Relaxed structures from a DFT study of Al(N(CH3)2)(EtCp) adsorbed on Al-terminated RuAl(100)

They can include metastable forms and reference structures, such as a clean host or a free molecule. Learned potentials proposed many of the starting structures, and made any amorphous part.

A slab (Al73C9H15NRu54), relaxed in rev-vdW-DF2 with the first 72 atoms held:
152
Lattice="12.6974 0 0 0 12.6974 0 0 0 30" pbc="T T F"
Al 0 0 6
Al 4.233 0 6
Al 8.465 0 6
Al 2.116 2.116 6
Al 6.349 2.116 6
Al 10.581 2.116 6
Al 0 4.233 6
Al 4.233 4.233 6
Al 8.465 4.233 6
Al 2.116 6.349 6
Al 6.349 6.349 6
Al 10.581 6.349 6
Al 0 8.465 6
Al 4.233 8.465 6
Al 8.465 8.465 6
Al 2.116 10.581 6
Al 6.349 10.581 6
Al 10.581 10.581 6
Ru 2.116 0 7.496
Ru 6.349 0 7.496
Ru 10.581 0 7.496
Ru 0 2.116 7.496
Ru 4.233 2.116 7.496
Ru 8.465 2.116 7.496
Ru 2.116 4.233 7.496
Ru 6.349 4.233 7.496
Ru 10.581 4.233 7.496
Ru 0 6.349 7.496
Ru 4.233 6.349 7.496
Ru 8.465 6.349 7.496
Ru 2.116 8.465 7.496
Ru 6.349 8.465 7.496
Ru 10.581 8.465 7.496
Ru 0 10.581 7.496
Ru 4.233 10.581 7.496
Ru 8.465 10.581 7.496
Al 0 0 8.993
Al 4.233 0 8.993
Al 8.465 0 8.993
Al 2.116 2.116 8.993
Al 6.349 2.116 8.993
Al 10.581 2.116 8.993
Al 0 4.233 8.993
Al 4.233 4.233 8.993
Al 8.465 4.233 8.993
Al 2.116 6.349 8.993
Al 6.349 6.349 8.993
Al 10.581 6.349 8.993
Al 0 8.465 8.993
Al 4.233 8.465 8.993
Al 8.465 8.465 8.993
Al 2.116 10.581 8.993
Al 6.349 10.581 8.993
Al 10.581 10.581 8.993
Ru 2.116 0 10.489
Ru 6.349 0 10.489
Ru 10.581 0 10.489
Ru 0 2.116 10.489
Ru 4.233 2.116 10.489
Ru 8.465 2.116 10.489
Ru 2.116 4.233 10.489
Ru 6.349 4.233 10.489
Ru 10.581 4.233 10.489
Ru 0 6.349 10.489
Ru 4.233 6.349 10.489
Ru 8.465 6.349 10.489
Ru 2.116 8.465 10.489
Ru 6.349 8.465 10.489
Ru 10.581 8.465 10.489
Ru 0 10.581 10.489
Ru 4.233 10.581 10.489
Ru 8.465 10.581 10.489
Al 6.34 2.115 11.949
Al 10.587 2.113 11.946
Al 8.467 4.232 11.942
Al 10.586 6.352 11.945
Al 8.463 8.47 11.947
Al 2.115 10.58 11.948
Al 8.464 12.693 11.948
Al 4.233 0.006 11.954
Al 12.696 0.005 11.954
Al 2.117 2.146 11.987
Al 0.036 4.232 11.999
Al 4.204 4.233 12.001
Al 2.119 6.319 11.989
Al 6.338 6.35 11.95
Al -0.001 8.461 11.953
Al 4.232 8.457 11.956
Al 6.347 10.581 11.95
Al 10.582 10.582 11.951
Ru 4.226 2.129 13.535
Ru 8.47 2.112 13.507
Ru 12.695 2.139 13.519
Ru 6.37 4.232 13.514
Ru 10.578 4.233 13.496
Ru 4.223 6.334 13.543
Ru 12.696 6.328 13.512
Ru 8.469 6.353 13.507
Ru 2.114 8.469 13.511
Ru 6.349 8.472 13.516
Ru 10.576 8.47 13.512
Ru 4.23 10.581 13.537
Ru 8.463 10.581 13.532
Ru 12.695 10.582 13.542
Ru 2.114 12.691 13.508
Ru 6.35 12.69 13.516
Ru 10.577 12.693 13.515
Ru 2.125 4.234 13.82
Al 6.359 2.106 14.745
Al 6.357 6.358 14.745
Al 4.234 0.015 14.763
Al 8.465 0.004 14.77
Al 12.689 0.026 14.762
Al 2.087 2.024 14.847
Al 10.585 2.117 14.755
Al 8.483 4.233 14.76
Al 10.587 6.35 14.751
Al 4.233 8.449 14.766
Al 12.686 8.44 14.757
Al 8.464 8.461 14.769
Al 2.114 10.58 14.773
Al 6.348 10.581 14.777
Al 10.578 10.581 14.775
Al 4.393 4.228 14.935
Al 2.08 6.446 14.866
Al 12.569 4.236 15.004
Al 2.225 4.251 16.48
N 4.141 4.229 16.935
C 0.071 4.301 17.053
H 4.12 2.125 17.214
H 4.216 6.329 17.235
H 0.542 6.51 17.407
H 5.707 2.894 17.514
H 11.742 4.32 17.494
H 5.78 5.491 17.468
H 0.564 2.136 17.614
C 4.609 3.018 17.628
C 4.683 5.411 17.622
C 0.918 5.493 17.553
C 0.924 3.166 17.668
H 4.38 3.074 18.707
H 4.498 5.351 18.708
C 1.462 3.716 18.928
C 1.455 5.091 18.872
H 2.674 6.763 19.372
H 1.911 3.115 19.72
C 1.971 6.072 19.876
H 1.131 6.718 20.193
H 3.508 4.851 20.834
C 2.632 5.459 21.107
H 1.932 4.804 21.647
H 2.969 6.24 21.804

A slab (Al73C9H15NRu54), relaxed in rev-vdW-DF2 with the first 72 atoms held:
152
Lattice="12.6974 0 0 0 12.6974 0 0 0 30" pbc="T T F"
Al 0 0 6
Al 4.233 0 6
Al 8.465 0 6
Al 2.116 2.116 6
Al 6.349 2.116 6
Al 10.581 2.116 6
Al 0 4.233 6
Al 4.233 4.233 6
Al 8.465 4.233 6
Al 2.116 6.349 6
Al 6.349 6.349 6
Al 10.581 6.349 6
Al 0 8.465 6
Al 4.233 8.465 6
Al 8.465 8.465 6
Al 2.116 10.581 6
Al 6.349 10.581 6
Al 10.581 10.581 6
Ru 2.116 0 7.496
Ru 6.349 0 7.496
Ru 10.581 0 7.496
Ru 0 2.116 7.496
Ru 4.233 2.116 7.496
Ru 8.465 2.116 7.496
Ru 2.116 4.233 7.496
Ru 6.349 4.233 7.496
Ru 10.581 4.233 7.496
Ru 0 6.349 7.496
Ru 4.233 6.349 7.496
Ru 8.465 6.349 7.496
Ru 2.116 8.465 7.496
Ru 6.349 8.465 7.496
Ru 10.581 8.465 7.496
Ru 0 10.581 7.496
Ru 4.233 10.581 7.496
Ru 8.465 10.581 7.496
Al 0 0 8.993
Al 4.233 0 8.993
Al 8.465 0 8.993
Al 2.116 2.116 8.993
Al 6.349 2.116 8.993
Al 10.581 2.116 8.993
Al 0 4.233 8.993
Al 4.233 4.233 8.993
Al 8.465 4.233 8.993
Al 2.116 6.349 8.993
Al 6.349 6.349 8.993
Al 10.581 6.349 8.993
Al 0 8.465 8.993
Al 4.233 8.465 8.993
Al 8.465 8.465 8.993
Al 2.116 10.581 8.993
Al 6.349 10.581 8.993
Al 10.581 10.581 8.993
Ru 2.116 0 10.489
Ru 6.349 0 10.489
Ru 10.581 0 10.489
Ru 0 2.116 10.489
Ru 4.233 2.116 10.489
Ru 8.465 2.116 10.489
Ru 2.116 4.233 10.489
Ru 6.349 4.233 10.489
Ru 10.581 4.233 10.489
Ru 0 6.349 10.489
Ru 4.233 6.349 10.489
Ru 8.465 6.349 10.489
Ru 2.116 8.465 10.489
Ru 6.349 8.465 10.489
Ru 10.581 8.465 10.489
Ru 0 10.581 10.489
Ru 4.233 10.581 10.489
Ru 8.465 10.581 10.489
Al 2.113 2.116 11.947
Al 6.349 2.116 11.938
Al 10.585 2.116 11.947
Al 0.001 4.235 11.95
Al 4.231 4.241 11.945
Al 8.466 4.241 11.944
Al 2.122 6.344 11.95
Al 10.577 6.345 11.948
Al 0 8.465 11.935
Al 0 12.695 11.949
Al 4.233 12.687 11.948
Al 8.464 12.688 11.948
Al 6.349 6.373 11.988
Al 4.261 8.468 11.987
Al 8.436 8.468 11.987
Al 2.126 10.585 11.952
Al 6.349 10.554 12.002
Al 10.572 10.585 11.952
Ru 2.112 -0.001 13.511
Ru 6.348 0.017 13.512
Ru 10.585 -0.001 13.511
Ru 0 2.116 13.531
Ru 4.23 2.122 13.505
Ru 8.467 2.122 13.504
Ru 2.114 4.233 13.512
Ru 6.348 4.218 13.504
Ru 10.585 4.232 13.509
Ru 0.003 6.351 13.542
Ru 4.255 6.359 13.525
Ru 8.444 6.359 13.528
Ru 2.094 8.464 13.482
Ru 10.603 8.465 13.48
Ru 0 10.578 13.543
Ru 4.263 10.569 13.545
Ru 8.434 10.57 13.545
Ru 6.348 8.458 14.133
Al 4.216 0.017 14.746
Al 8.481 0.017 14.745
Al 0 0.003 14.77
Al 2.122 2.116 14.767
Al 6.348 2.116 14.764
Al 10.576 2.117 14.767
Al -0.001 4.231 14.772
Al 4.221 4.231 14.755
Al 8.479 4.228 14.75
Al 2.132 6.341 14.765
Al 10.572 6.342 14.753
Al 4.047 8.457 14.847
Al 8.65 8.46 14.847
Al 12.696 8.464 14.775
Al 2.131 10.586 14.762
Al 10.566 10.585 14.761
Al 6.353 6.167 14.92
Al 6.347 10.809 14.994
Al 6.34 8.647 16.552
N 6.35 10.561 17.021
H 9.306 5.828 17.264
H 4.243 10.66 17.263
H 8.459 10.658 17.253
H 6.658 4.706 17.356
H 4.285 5.951 17.555
H 7.601 12.188 17.597
C 6.505 5.738 17.671
C 5.157 11.068 17.719
C 7.547 11.084 17.698
H 5.107 12.174 17.655
C 5.253 6.372 17.82
H 9.813 8.262 17.779
C 7.527 6.616 18.128
C 8.985 6.291 18.219
C 5.468 7.681 18.32
C 9.894 7.473 18.546
C 6.903 7.825 18.52
H 10.946 7.155 18.58
H 4.7 8.354 18.7
H 5.177 10.794 18.791
H 7.532 10.85 18.778
H 9.12 5.5 18.98
H 7.386 8.644 19.05
H 9.646 7.919 19.521

A slab (Al73C9H15NRu54), relaxed in rev-vdW-DF2 with the first 72 atoms held:
152
Lattice="12.6974 0 0 0 12.6974 0 0 0 30" pbc="T T F"
Al 0 0 6
Al 4.233 0 6
Al 8.465 0 6
Al 2.116 2.116 6
Al 6.349 2.116 6
Al 10.581 2.116 6
Al 0 4.233 6
Al 4.233 4.233 6
Al 8.465 4.233 6
Al 2.116 6.349 6
Al 6.349 6.349 6
Al 10.581 6.349 6
Al 0 8.465 6
Al 4.233 8.465 6
Al 8.465 8.465 6
Al 2.116 10.581 6
Al 6.349 10.581 6
Al 10.581 10.581 6
Ru 2.116 0 7.496
Ru 6.349 0 7.496
Ru 10.581 0 7.496
Ru 0 2.116 7.496
Ru 4.233 2.116 7.496
Ru 8.465 2.116 7.496
Ru 2.116 4.233 7.496
Ru 6.349 4.233 7.496
Ru 10.581 4.233 7.496
Ru 0 6.349 7.496
Ru 4.233 6.349 7.496
Ru 8.465 6.349 7.496
Ru 2.116 8.465 7.496
Ru 6.349 8.465 7.496
Ru 10.581 8.465 7.496
Ru 0 10.581 7.496
Ru 4.233 10.581 7.496
Ru 8.465 10.581 7.496
Al 0 0 8.993
Al 4.233 0 8.993
Al 8.465 0 8.993
Al 2.116 2.116 8.993
Al 6.349 2.116 8.993
Al 10.581 2.116 8.993
Al 0 4.233 8.993
Al 4.233 4.233 8.993
Al 8.465 4.233 8.993
Al 2.116 6.349 8.993
Al 6.349 6.349 8.993
Al 10.581 6.349 8.993
Al 0 8.465 8.993
Al 4.233 8.465 8.993
Al 8.465 8.465 8.993
Al 2.116 10.581 8.993
Al 6.349 10.581 8.993
Al 10.581 10.581 8.993
Ru 2.116 0 10.489
Ru 6.349 0 10.489
Ru 10.581 0 10.489
Ru 0 2.116 10.489
Ru 4.233 2.116 10.489
Ru 8.465 2.116 10.489
Ru 2.116 4.233 10.489
Ru 6.349 4.233 10.489
Ru 10.581 4.233 10.489
Ru 0 6.349 10.489
Ru 4.233 6.349 10.489
Ru 8.465 6.349 10.489
Ru 2.116 8.465 10.489
Ru 6.349 8.465 10.489
Ru 10.581 8.465 10.489
Ru 0 10.581 10.489
Ru 4.233 10.581 10.489
Ru 8.465 10.581 10.489
Al 10.587 2.116 11.942
Al 0.002 4.233 11.942
Al 2.119 6.35 11.949
Al 10.575 6.354 11.946
Al -0.001 8.47 11.95
Al 4.231 8.455 11.949
Al 10.582 10.577 11.949
Al 0.009 12.695 11.949
Al 8.46 12.694 11.946
Al 4.231 0.03 11.984
Al 2.153 2.113 12
Al 6.32 2.12 12.001
Al 4.24 4.2 11.997
Al 8.448 4.234 11.953
Al 6.345 6.337 11.96
Al 8.464 8.464 11.95
Al 2.113 10.593 11.956
Al 6.351 10.584 11.951
Ru 2.113 0.031 13.534
Ru 6.351 0.008 13.524
Ru 0.002 2.119 13.502
Ru 8.49 2.114 13.507
Ru 2.119 4.219 13.492
Ru 10.583 4.239 13.507
Ru 4.228 6.338 13.527
Ru 8.462 6.356 13.516
Ru 12.687 6.358 13.503
Ru 2.113 8.473 13.534
Ru 6.346 8.462 13.535
Ru 10.579 8.466 13.533
Ru 4.231 10.565 13.501
Ru 8.468 10.572 13.516
Ru 12.696 10.581 13.521
Ru 10.589 12.694 13.507
Ru 6.326 4.214 13.56
Ru 4.244 2.12 13.826
Al 0.009 4.24 14.741
Al 8.468 4.241 14.74
Al 2.095 6.334 14.737
Al 8.48 12.687 14.745
Al 0.004 0.006 14.768
Al 10.599 2.118 14.759
Al 6.346 6.331 14.774
Al 10.577 6.345 14.768
Al 4.228 8.452 14.772
Al 8.463 8.463 14.778
Al 12.695 8.467 14.773
Al 2.112 10.609 14.766
Al 6.351 10.592 14.76
Al 10.582 10.587 14.771
Al 4.217 12.6 14.809
Al 6.52 2.104 14.93
Al 1.993 2.158 15.013
Al 4.169 4.328 14.954
Al 4.363 2.163 16.463
N 6.275 2.119 16.925
C 2.238 2.55 17.026
H 2.747 4.755 16.975
H 6.165 0.016 17.209
C 3.176 3.78 17.239
H 6.48 4.212 17.19
H 1.235 2.747 17.479
H 7.977 3.277 17.485
H 7.759 0.73 17.581
C 6.663 0.894 17.644
C 6.873 3.276 17.608
C 3.049 1.529 17.862
H 2.634 0.533 18.032
C 3.698 3.639 18.631
H 6.385 0.964 18.71
H 6.651 3.251 18.689
H 5.079 5.257 18.834
H 2.783 6.278 18.811
C 3.621 2.318 18.98
C 4.262 4.78 19.411
C 3.215 5.858 19.733
H 4.032 1.889 19.897
H 4.71 4.407 20.347
H 2.391 5.437 20.327
H 3.663 6.687 20.299

A slab (Al73C9H15NRu54), relaxed in rev-vdW-DF2 with the first 72 atoms held:
152
Lattice="12.6974 0 0 0 12.6974 0 0 0 30" pbc="T T F"
Al 0 0 6
Al 4.233 0 6
Al 8.465 0 6
Al 2.116 2.116 6
Al 6.349 2.116 6
Al 10.581 2.116 6
Al 0 4.233 6
Al 4.233 4.233 6
Al 8.465 4.233 6
Al 2.116 6.349 6
Al 6.349 6.349 6
Al 10.581 6.349 6
Al 0 8.465 6
Al 4.233 8.465 6
Al 8.465 8.465 6
Al 2.116 10.581 6
Al 6.349 10.581 6
Al 10.581 10.581 6
Ru 2.116 0 7.496
Ru 6.349 0 7.496
Ru 10.581 0 7.496
Ru 0 2.116 7.496
Ru 4.233 2.116 7.496
Ru 8.465 2.116 7.496
Ru 2.116 4.233 7.496
Ru 6.349 4.233 7.496
Ru 10.581 4.233 7.496
Ru 0 6.349 7.496
Ru 4.233 6.349 7.496
Ru 8.465 6.349 7.496
Ru 2.116 8.465 7.496
Ru 6.349 8.465 7.496
Ru 10.581 8.465 7.496
Ru 0 10.581 7.496
Ru 4.233 10.581 7.496
Ru 8.465 10.581 7.496
Al 0 0 8.993
Al 4.233 0 8.993
Al 8.465 0 8.993
Al 2.116 2.116 8.993
Al 6.349 2.116 8.993
Al 10.581 2.116 8.993
Al 0 4.233 8.993
Al 4.233 4.233 8.993
Al 8.465 4.233 8.993
Al 2.116 6.349 8.993
Al 6.349 6.349 8.993
Al 10.581 6.349 8.993
Al 0 8.465 8.993
Al 4.233 8.465 8.993
Al 8.465 8.465 8.993
Al 2.116 10.581 8.993
Al 6.349 10.581 8.993
Al 10.581 10.581 8.993
Ru 2.116 0 10.489
Ru 6.349 0 10.489
Ru 10.581 0 10.489
Ru 0 2.116 10.489
Ru 4.233 2.116 10.489
Ru 8.465 2.116 10.489
Ru 2.116 4.233 10.489
Ru 6.349 4.233 10.489
Ru 10.581 4.233 10.489
Ru 0 6.349 10.489
Ru 4.233 6.349 10.489
Ru 8.465 6.349 10.489
Ru 2.116 8.465 10.489
Ru 6.349 8.465 10.489
Ru 10.581 8.465 10.489
Ru 0 10.581 10.489
Ru 4.233 10.581 10.489
Ru 8.465 10.581 10.489
Al 8.455 0 11.948
Al 10.579 2.116 11.938
Al 0.008 4.234 11.944
Al 8.456 4.232 11.947
Al 2.112 6.343 11.948
Al 10.581 6.352 11.947
Al 0.002 8.465 11.949
Al 4.233 8.466 11.935
Al 8.463 8.465 11.949
Al 2.112 10.586 11.949
Al 10.581 10.578 11.947
Al 0.008 12.695 11.944
Al 4.235 0.029 11.987
Al 2.141 2.116 11.988
Al 6.322 2.116 12.002
Al 4.235 4.203 11.988
Al 6.352 6.339 11.952
Al 6.352 10.591 11.953
Ru 2.126 0.022 13.525
Ru 6.336 0.031 13.547
Ru 8.481 2.116 13.513
Ru 12.682 2.114 13.501
Ru 2.127 4.21 13.529
Ru 6.338 4.201 13.543
Ru 10.587 4.234 13.504
Ru 0 6.352 13.51
Ru 4.232 6.37 13.482
Ru 8.464 6.352 13.511
Ru 2.119 8.467 13.541
Ru 6.345 8.465 13.544
Ru 10.581 8.465 13.53
Ru 0 10.577 13.511
Ru 4.231 10.56 13.483
Ru 8.463 10.578 13.511
Ru 10.587 12.695 13.505
Ru 4.224 2.117 14.135
Al 8.482 4.249 14.746
Al 12.694 4.243 14.748
Al 8.482 12.681 14.746
Al 10.581 2.117 14.765
Al 2.108 6.339 14.756
Al 6.353 6.333 14.761
Al 10.582 6.343 14.766
Al 4.231 8.465 14.776
Al 8.467 8.465 14.77
Al 12.695 8.463 14.771
Al 2.107 10.596 14.764
Al 6.353 10.596 14.762
Al 10.581 10.586 14.767
Al 4.225 12.514 14.848
Al 12.695 12.684 14.753
Al 1.931 2.117 14.92
Al 4.231 4.419 14.853
Al 6.575 2.118 14.995
Al 4.415 2.112 16.554
N 6.327 2.122 17.024
H 2.24 5.143 17.191
H 6.444 0.015 17.263
H 0.444 2.236 17.344
H 6.404 4.231 17.261
H 7.952 0.891 17.647
H 7.941 3.387 17.607
H 12.538 4.529 17.61
H 1.806 12.635 17.575
C 6.847 0.932 17.718
C 1.483 2.147 17.657
C 6.838 3.322 17.704
C 2.181 0.929 17.826
C 2.306 3.215 18.106
C 1.955 4.669 18.157
C 3.471 1.212 18.33
C 0.473 4.944 18.414
C 3.549 2.657 18.502
H 0.277 6.025 18.452
H 4.179 0.483 18.721
H 6.58 0.949 18.791
H 6.6 3.301 18.784
H 2.573 5.165 18.924
H 4.328 3.19 19.047
H 0.143 4.492 19.362
